Relaxed structures: F-43m GaAs(110) on Pmc21 ScAlN2(010) [wurtzite (10-10)]

3 cells of GaAs(110) on 4 of ScAlN2(010), with [1-1-2] along [100]; the film is strained by +0.8% and −4.0% in the plane and +1.2% along its normal. The learned potential PET-MAD placed the film on the substrate, for up to three pairs of terminations. DFT then relaxed up to 6 Å on each side of the interface, with the rest of the substrate held and the rest of the film rigid, and the same atoms of each slab alone.

The interface (32 Al, 36 As, 36 Ga, 64 N and 32 Sc atoms), relaxed in r2SCAN+rVV10:
200
Lattice="6.6435 0 0 0 9.8678 0 0 0 60.48" pbc="T T F"
N 3.315 2.862 7.178
N 6.637 2.862 7.178
Sc 3.316 4.903 7.153
Sc 6.638 4.903 7.153
N 3.315 7.796 7.178
N 6.637 7.796 7.178
Sc 3.316 9.837 7.153
Sc 6.638 9.837 7.153
Al 1.654 2.433 8.015
Al 4.976 2.433 8.015
Al 1.654 7.367 8.015
Al 4.976 7.367 8.015
N 1.654 0.511 8.159
N 4.976 0.511 8.159
N 1.654 5.445 8.159
N 4.976 5.445 8.159
N 1.655 2.97 9.829
N 4.977 2.97 9.829
N 1.655 7.904 9.829
N 4.977 7.904 9.829
Al 1.656 4.844 9.949
Al 4.978 4.844 9.949
Al 1.656 9.778 9.949
Al 4.978 9.778 9.949
N 3.317 0.309 10.854
N 6.639 0.309 10.854
Sc 3.318 2.473 10.901
Sc 6.64 2.473 10.901
N 3.317 5.243 10.854
N 6.639 5.243 10.854
Sc 3.318 7.407 10.901
Sc 6.64 7.407 10.901
Sc 0 0.003 12.97
Sc 3.322 0.003 12.97
N 0 2.775 13.018
N 3.322 2.775 13.018
Sc 0 4.937 12.97
Sc 3.322 4.937 12.97
N 0 7.709 13.018
N 3.322 7.709 13.018
Al 1.661 2.375 13.945
Al 4.983 2.375 13.945
Al 1.661 7.309 13.945
Al 4.983 7.309 13.945
N 1.661 0.497 14.064
N 4.983 0.497 14.064
N 1.661 5.431 14.064
N 4.983 5.431 14.064
N 1.661 2.964 15.717
N 4.983 2.964 15.717
N 1.661 7.898 15.717
N 4.983 7.898 15.717
Al 1.661 4.842 15.836
Al 4.983 4.842 15.836
Al 1.661 9.776 15.836
Al 4.983 9.776 15.836
N 0 0.308 16.763
N 3.322 0.308 16.763
Sc 0 2.47 16.811
Sc 3.322 2.47 16.811
N 0 5.242 16.763
N 3.322 5.242 16.763
Sc 0 7.404 16.811
Sc 3.322 7.404 16.811
Sc 0 0.003 18.886
Sc 3.322 0.003 18.886
N 0 2.775 18.934
N 3.322 2.775 18.934
Sc 0 4.937 18.886
Sc 3.322 4.937 18.886
N 0 7.709 18.934
N 3.322 7.709 18.934
Al 1.661 2.375 19.861
Al 4.983 2.375 19.861
Al 1.661 7.309 19.861
Al 4.983 7.309 19.861
N 1.661 0.497 19.98
N 4.983 0.497 19.98
N 1.661 5.431 19.98
N 4.983 5.431 19.98
N 1.661 2.964 21.632
N 4.983 2.964 21.632
N 1.661 7.898 21.632
N 4.983 7.898 21.632
Al 1.661 4.842 21.751
Al 4.983 4.842 21.751
Al 1.661 9.776 21.751
Al 4.983 9.776 21.751
N 0 0.308 22.678
N 3.322 0.308 22.678
Sc 0 2.47 22.726
Sc 3.322 2.47 22.726
N 0 5.242 22.678
N 3.322 5.242 22.678
Sc 0 7.404 22.726
Sc 3.322 7.404 22.726
N 3.318 2.825 24.831
Sc 0.009 4.951 24.821
Sc 3.317 4.958 24.813
N 6.641 7.673 24.83
Sc 0.004 9.855 24.758
Sc 3.31 9.854 24.768
N 0.009 2.825 24.865
N 3.31 7.679 24.851
Al 4.965 2.405 25.743
N 1.65 0.547 25.795
N 4.986 0.523 25.774
Al 1.689 2.427 25.796
Al 1.643 7.273 25.769
Al 4.986 7.289 25.769
N 4.981 5.416 25.927
N 1.668 5.396 25.984
N 4.908 2.977 27.536
N 1.57 7.903 27.501
N 5.013 7.888 27.522
Al 1.644 9.806 27.537
Al 4.974 9.777 27.521
N 1.759 2.969 27.64
Al 4.95 4.862 27.706
Al 1.704 4.85 27.796
N 3.316 0.262 28.332
N 6.627 0.396 28.339
Sc 6.613 2.499 28.523
Sc 3.273 7.716 28.611
Sc 3.394 2.236 28.749
N 6.634 5.216 28.709
N 3.355 5.422 28.702
Sc 6.641 7.449 28.698
Ga 6.47 0.145 30.253
Ga 6.124 4.803 30.607
As 3.827 5.664 30.598
As 5.487 2.331 30.901
As 1.629 8.488 30.859
Ga 4.298 8.418 31.001
As 2.432 2.107 32.6
Ga 2.642 4.533 32.774
As 0.425 5.5 32.801
Ga 0.609 7.927 32.975
Ga 4.707 1.516 33.086
As 5.018 8.913 33.177
Ga 1.61 1.478 34.817
As 3.724 5.493 34.816
Ga 5.998 4.7 34.886
As 5.983 2.284 34.968
Ga 3.783 7.921 34.98
As 1.595 8.866 34.961
Ga 4.897 1.407 36.927
As 2.651 2.249 36.927
Ga 2.683 4.696 36.927
As 0.436 5.539 36.927
Ga 0.468 7.985 36.927
As 4.865 8.828 36.927
Ga 1.576 1.407 38.948
As 5.973 2.249 38.948
Ga 6.005 4.696 38.948
As 3.758 5.539 38.948
Ga 3.79 7.985 38.948
As 1.544 8.828 38.948
Ga 4.897 1.407 40.969
As 2.651 2.249 40.969
Ga 2.683 4.696 40.969
As 0.436 5.539 40.969
Ga 0.468 7.985 40.969
As 4.865 8.828 40.969
Ga 1.576 1.407 42.99
As 5.973 2.249 42.99
Ga 6.005 4.696 42.99
As 3.758 5.539 42.99
Ga 3.79 7.985 42.99
As 1.544 8.828 42.99
Ga 4.897 1.407 45.011
As 2.651 2.249 45.011
Ga 2.683 4.696 45.011
As 0.436 5.539 45.011
Ga 0.468 7.985 45.011
As 4.865 8.828 45.011
Ga 1.576 1.407 47.032
As 5.973 2.249 47.032
Ga 6.005 4.696 47.032
As 3.758 5.539 47.032
Ga 3.79 7.985 47.032
As 1.544 8.828 47.032
Ga 4.888 1.396 49.031
Ga 2.674 4.686 49.031
Ga 0.459 7.975 49.031
As 2.631 2.235 49.07
As 0.417 5.524 49.07
As 4.846 8.813 49.07
As 5.971 2.259 51.047
As 3.756 5.548 51.047
As 1.542 8.837 51.047
Ga 1.585 1.424 51.163
Ga 6.014 4.713 51.163
Ga 3.799 8.002 51.163
Ga 4.551 1.178 52.667
Ga 2.337 4.468 52.667
Ga 0.122 7.757 52.667
As 2.468 2.151 53.353
As 0.254 5.441 53.353
As 4.683 8.73 53.353

The strained slab of F-43m GaAs(110) alone (36 As and 36 Ga atoms), relaxed in r2SCAN+rVV10:
72
Lattice="6.6435 0 0 0 9.8678 0 0 0 35.84" pbc="T T F"
As 5.805 2.174 6.546
As 3.59 5.463 6.546
As 1.375 8.753 6.546
Ga 1.245 1.202 7.23
Ga 5.673 4.491 7.23
Ga 3.459 7.78 7.23
Ga 4.921 1.446 8.736
Ga 2.706 4.735 8.736
Ga 0.492 8.025 8.735
As 2.658 2.281 8.853
As 0.443 5.57 8.853
As 4.872 8.86 8.853
As 5.958 2.259 10.824
As 3.744 5.548 10.824
As 1.529 8.838 10.824
Ga 1.574 1.42 10.872
Ga 6.003 4.709 10.872
Ga 3.789 7.999 10.872
Ga 4.902 1.434 12.869
As 2.655 2.276 12.869
Ga 2.687 4.723 12.869
As 0.441 5.566 12.869
Ga 0.473 8.012 12.869
As 4.87 8.855 12.869
Ga 1.58 1.434 14.89
As 5.977 2.276 14.89
Ga 6.009 4.723 14.89
As 3.763 5.566 14.89
Ga 3.795 8.012 14.89
As 1.548 8.855 14.89
Ga 4.902 1.434 16.911
As 2.655 2.276 16.911
Ga 2.687 4.723 16.911
As 0.441 5.566 16.911
Ga 0.473 8.012 16.911
As 4.87 8.855 16.911
Ga 1.58 1.434 18.932
As 5.977 2.276 18.932
Ga 6.009 4.723 18.932
As 3.763 5.566 18.932
Ga 3.795 8.012 18.932
As 1.548 8.855 18.932
Ga 4.902 1.434 20.953
As 2.655 2.276 20.953
Ga 2.687 4.723 20.953
As 0.441 5.566 20.953
Ga 0.473 8.012 20.953
As 4.87 8.855 20.953
Ga 1.58 1.434 22.974
As 5.977 2.276 22.974
Ga 6.009 4.723 22.974
As 3.763 5.566 22.974
Ga 3.795 8.012 22.974
As 1.548 8.855 22.974
Ga 4.893 1.423 24.973
As 2.636 2.261 25.012
Ga 2.678 4.713 24.973
As 0.421 5.551 25.012
Ga 0.464 8.002 24.973
As 4.85 8.84 25.012
As 5.975 2.285 26.988
As 3.761 5.575 26.988
As 1.546 8.864 26.988
Ga 1.589 1.451 27.105
Ga 6.019 4.74 27.105
Ga 3.804 8.029 27.105
Ga 4.556 1.205 28.609
Ga 2.341 4.495 28.609
Ga 0.127 7.784 28.609
As 2.473 2.178 29.295
As 0.259 5.468 29.295
As 4.688 8.757 29.295
